Relaxed structures: Fm-3m PbTe(111) on Pnma SnSe(100)

2 cells of PbTe(111) on 2 of SnSe(100), with [10-1] along [001]; the film is strained by +3.2% and +0.1% in the plane and −2.1% along its normal. The learned potential PET-MAD placed the film on the substrate, for up to three pairs of terminations. DFT then relaxed up to 6 Å on each side of the interface, with the rest of the substrate held and the rest of the film rigid, and the same atoms of each slab alone.

The interface (12 Pb, 16 Se, 16 Sn and 12 Te atoms), relaxed in r2SCAN+rVV10:
56
Lattice="0 4.6081 0 -8.2244 0 0 0 0 57.6" pbc="T T F"
Sn -5.156 4.126 6.737
Sn -1.044 4.126 6.737
Se -7.212 2.27 7.042
Se -3.1 2.27 7.042
Se -5.158 4.575 9.44
Se -1.046 4.575 9.44
Sn -7.215 1.81 9.742
Sn -3.103 1.81 9.742
Sn -5.14 2.869 12.501
Sn -1.028 2.869 12.501
Se -7.196 0.089 12.837
Se -3.084 0.089 12.837
Se -5.14 2.393 15.226
Se -1.028 2.393 15.226
Sn -7.196 0.565 15.562
Sn -3.084 0.565 15.562
Sn -5.14 4.043 18.244
Sn -1.028 4.043 18.244
Se -7.196 2.216 18.58
Se -3.084 2.216 18.58
Se -5.14 4.519 20.969
Se -1.028 4.519 20.969
Sn -7.196 1.739 21.305
Sn -3.084 1.739 21.305
Sn -5.173 2.802 24.008
Sn -0.986 2.794 24.032
Se -3.075 0.021 24.299
Se -7.194 0.038 24.441
Se -5.151 2.338 26.709
Se -1.016 2.338 26.746
Sn -3.089 0.511 26.944
Sn -7.189 0.474 27.184
Pb -3.091 2.908 29.547
Te -1.564 0.558 30.907
Te -5.76 2.897 30.879
Pb -4.424 0.593 32.624
Pb -0.241 2.907 32.874
Te -7.057 0.572 34.593
Te -2.918 2.884 34.598
Pb -1.538 0.58 36.418
Pb -5.65 2.884 36.418
Te -4.279 0.58 38.257
Te -0.167 2.884 38.257
Pb -7.02 0.58 40.096
Pb -2.908 2.884 40.096
Te -1.538 0.58 41.935
Te -5.65 2.884 41.935
Pb -4.279 0.58 43.775
Pb -0.167 2.884 43.775
Te -7.02 0.58 45.614
Te -2.908 2.884 45.614
Pb -1.451 0.583 47.316
Pb -5.538 2.886 47.618
Te -4.298 0.58 49.353
Te -0.039 2.884 49.376
Pb -6.856 0.582 50.84

The strained slab of Fm-3m PbTe(111) alone (12 Pb and 12 Te atoms), relaxed in r2SCAN+rVV10:
24
Lattice="0 4.6081 0 -8.2244 0 0 0 0 34.56" pbc="T T F"
Pb -3.118 2.888 6.633
Te -1.661 0.584 8.026
Te -5.692 2.888 8.08
Pb -4.397 0.584 9.796
Pb -0.255 2.888 10.063
Te -7.073 0.584 11.751
Te -2.895 2.888 11.786
Pb -1.527 0.584 13.61
Pb -5.639 2.888 13.61
Te -4.269 0.584 15.449
Te -0.157 2.888 15.449
Pb -7.01 0.584 17.288
Pb -2.898 2.888 17.288
Te -1.527 0.584 19.128
Te -5.639 2.888 19.128
Pb -4.269 0.584 20.967
Pb -0.157 2.888 20.967
Te -7.01 0.584 22.806
Te -2.898 2.888 22.806
Pb -1.44 0.587 24.508
Pb -5.527 2.89 24.81
Te -4.287 0.584 26.545
Te -0.029 2.887 26.568
Pb -6.846 0.586 28.032
